Relaxed structures: Fm-3m ScN(100) on F-43m TiPtSn(100)

4 cells of ScN(100) on 2 of TiPtSn(100), with [01-1] along [001]; the film is strained by −3.0% and −3.0% in the plane and +1.6% along its normal. The learned potential PET-MAD placed the film on the substrate, for up to three pairs of terminations. DFT then relaxed up to 6 Å on each side of the interface, with the rest of the substrate held and the rest of the film rigid, and the same atoms of each slab alone.

The interface (40 N, 16 Pt, 40 Sc, 16 Sn and 16 Ti atoms), relaxed in r2SCAN+rVV10:
128
Lattice="4.3688 4.3688 0 -4.3688 4.3688 0 0 0 60.48" pbc="T T F"
Pt -0.005 6.55 6.932
Sn -0.004 0.301 7.896
Sn -0.007 4.059 7.895
Ti -2.089 6.554 8.226
Ti 2.078 6.552 8.228
Pt -2.188 4.367 9.625
Pt 2.181 4.365 9.623
Ti 0 0.002 11.134
Ti 0 4.369 11.132
Sn -2.183 2.182 11.195
Sn -2.184 6.551 11.195
Pt 0 2.184 12.706
Pt 0 6.553 12.706
Sn 0 0 14.25
Ti -2.184 2.184 14.25
Ti 2.184 2.184 14.25
Sn 0 4.369 14.25
Pt -2.184 4.369 15.795
Pt 2.184 4.369 15.795
Ti 0 0 17.339
Sn -2.184 2.184 17.339
Sn 2.184 2.184 17.339
Ti 0 4.369 17.339
Pt 0 2.184 18.884
Pt 0 6.553 18.884
Sn 0 0 20.429
Ti -2.184 2.184 20.429
Ti 2.184 2.184 20.429
Sn 0 4.369 20.429
Pt -2.184 4.369 21.973
Pt 2.184 4.369 21.973
Ti 0 0 23.518
Sn -2.184 2.184 23.518
Sn 2.184 2.184 23.518
Ti 0 4.369 23.518
Pt 0 2.184 25.063
Pt 0 6.553 25.063
Ti -2.178 2.185 26.619
Ti 2.18 2.185 26.619
Sn 0.002 4.374 26.576
Sn 0.002 8.734 26.576
Pt -2.183 4.37 28.117
Pt 2.186 4.37 28.117
Ti 0.003 0.146 29.565
Ti 0.002 4.226 29.565
Sn -1.944 6.554 29.803
Sn 1.95 6.555 29.805
Pt 0.004 2.187 31.07
Sc -2.161 6.557 33.144
Sc 2.176 6.557 33.145
N 0.008 2.188 33.189
N -2.176 4.372 33.267
Sc 0.008 4.415 33.252
N 2.192 4.372 33.267
N 0.008 6.557 33.254
Sc 0.008 8.698 33.253
N -4.361 4.375 35.44
Sc -2.176 4.372 35.448
N 0.008 4.369 35.44
Sc 2.192 4.372 35.448
N -2.17 2.188 35.47
Sc 0.008 2.188 35.467
N 2.186 2.188 35.469
Sc 0.008 6.557 35.471
Sc -2.175 2.188 37.726
N 0.008 2.188 37.725
Sc -4.361 4.372 37.744
N -2.176 4.372 37.749
Sc 0.008 4.373 37.744
N 2.193 4.372 37.749
Sc -2.177 6.557 37.726
N 0.008 6.557 37.734
N -2.176 2.188 40.012
Sc 0.008 2.188 40.012
N -4.361 4.372 40.012
Sc -2.176 4.372 40.012
N 0.008 4.372 40.012
Sc 2.193 4.372 40.012
N -2.176 6.557 40.012
Sc 0.008 6.557 40.012
Sc -2.176 2.188 42.299
N 0.008 2.188 42.299
Sc -4.361 4.372 42.299
N -2.176 4.372 42.299
Sc 0.008 4.372 42.299
N 2.193 4.372 42.299
Sc -2.176 6.557 42.299
N 0.008 6.557 42.299
N -2.176 2.188 44.586
Sc 0.008 2.188 44.586
N -4.361 4.372 44.586
Sc -2.176 4.372 44.586
N 0.008 4.372 44.586
Sc 2.193 4.372 44.586
N -2.176 6.557 44.586
Sc 0.008 6.557 44.586
Sc -2.176 2.188 46.873
N 0.008 2.188 46.873
Sc -4.361 4.372 46.873
N -2.176 4.372 46.873
Sc 0.008 4.372 46.873
N 2.193 4.372 46.873
Sc -2.176 6.557 46.873
N 0.008 6.557 46.873
N -2.176 2.188 49.16
Sc 0.008 2.188 49.16
N -4.361 4.372 49.16
Sc -2.176 4.372 49.16
N 0.008 4.372 49.16
Sc 2.193 4.372 49.16
N -2.176 6.557 49.16
Sc 0.008 6.557 49.16
Sc -2.174 2.188 51.403
N 0.008 2.188 51.419
Sc -4.358 4.372 51.403
N -2.176 4.373 51.419
Sc 0.011 4.372 51.403
N 2.193 4.373 51.419
Sc -2.174 6.557 51.403
N 0.008 6.557 51.419
N -2.175 2.188 53.64
Sc 0.009 2.186 53.616
N -4.359 4.372 53.64
Sc -2.176 4.37 53.616
N 0.01 4.372 53.64
Sc 2.193 4.37 53.616
N -2.175 6.557 53.64
Sc 0.009 6.555 53.616

The strained slab of Fm-3m ScN(100) alone (40 N and 40 Sc atoms), relaxed in r2SCAN+rVV10:
80
Lattice="4.3688 4.3688 0 -4.3688 4.3688 0 0 0 33.6" pbc="T T F"
Sc -2.176 2.189 6.572
N 0.009 2.19 6.571
Sc -4.361 4.373 6.572
N -2.176 4.374 6.571
Sc 0.008 4.373 6.572
N 2.193 4.374 6.571
Sc -2.176 6.558 6.572
N 0.008 6.559 6.571
N -2.176 2.189 8.793
Sc 0.008 2.189 8.799
N -4.36 4.374 8.793
Sc -2.176 4.373 8.799
N 0.009 4.374 8.793
Sc 2.193 4.373 8.8
N -2.176 6.558 8.793
Sc 0.008 6.558 8.799
Sc -2.176 2.189 11.077
N 0.008 2.189 11.076
Sc -4.36 4.373 11.077
N -2.176 4.374 11.076
Sc 0.008 4.373 11.077
N 2.193 4.374 11.076
Sc -2.176 6.558 11.077
N 0.008 6.558 11.076
N -2.176 2.189 13.349
Sc 0.008 2.189 13.349
N -4.36 4.374 13.349
Sc -2.176 4.374 13.349
N 0.008 4.374 13.349
Sc 2.193 4.374 13.349
N -2.176 6.558 13.349
Sc 0.008 6.558 13.349
Sc -2.176 2.189 15.636
N 0.008 2.189 15.636
Sc -4.36 4.374 15.636
N -2.176 4.374 15.636
Sc 0.008 4.374 15.636
N 2.193 4.374 15.636
Sc -2.176 6.558 15.636
N 0.008 6.558 15.636
N -2.176 2.189 17.923
Sc 0.008 2.189 17.923
N -4.36 4.374 17.923
Sc -2.176 4.374 17.923
N 0.008 4.374 17.923
Sc 2.193 4.374 17.923
N -2.176 6.558 17.923
Sc 0.008 6.558 17.923
Sc -2.176 2.189 20.21
N 0.008 2.189 20.21
Sc -4.36 4.374 20.21
N -2.176 4.374 20.21
Sc 0.008 4.374 20.21
N 2.193 4.374 20.21
Sc -2.176 6.558 20.21
N 0.008 6.558 20.21
N -2.176 2.189 22.498
Sc 0.008 2.189 22.498
N -4.36 4.374 22.498
Sc -2.176 4.374 22.498
N 0.008 4.374 22.498
Sc 2.193 4.374 22.498
N -2.176 6.558 22.498
Sc 0.008 6.558 22.498
Sc -2.174 2.189 24.74
Sc -4.358 4.373 24.74
Sc 0.011 4.373 24.74
Sc -2.174 6.558 24.74
N 0.009 2.189 24.756
N -2.176 4.374 24.756
N 2.193 4.374 24.756
N 0.009 6.558 24.756
N -2.175 2.189 26.977
Sc 0.009 2.187 26.953
N -4.359 4.373 26.977
Sc -2.175 4.372 26.953
N 0.01 4.373 26.977
Sc 2.194 4.372 26.953
N -2.175 6.558 26.977
Sc 0.009 6.556 26.953
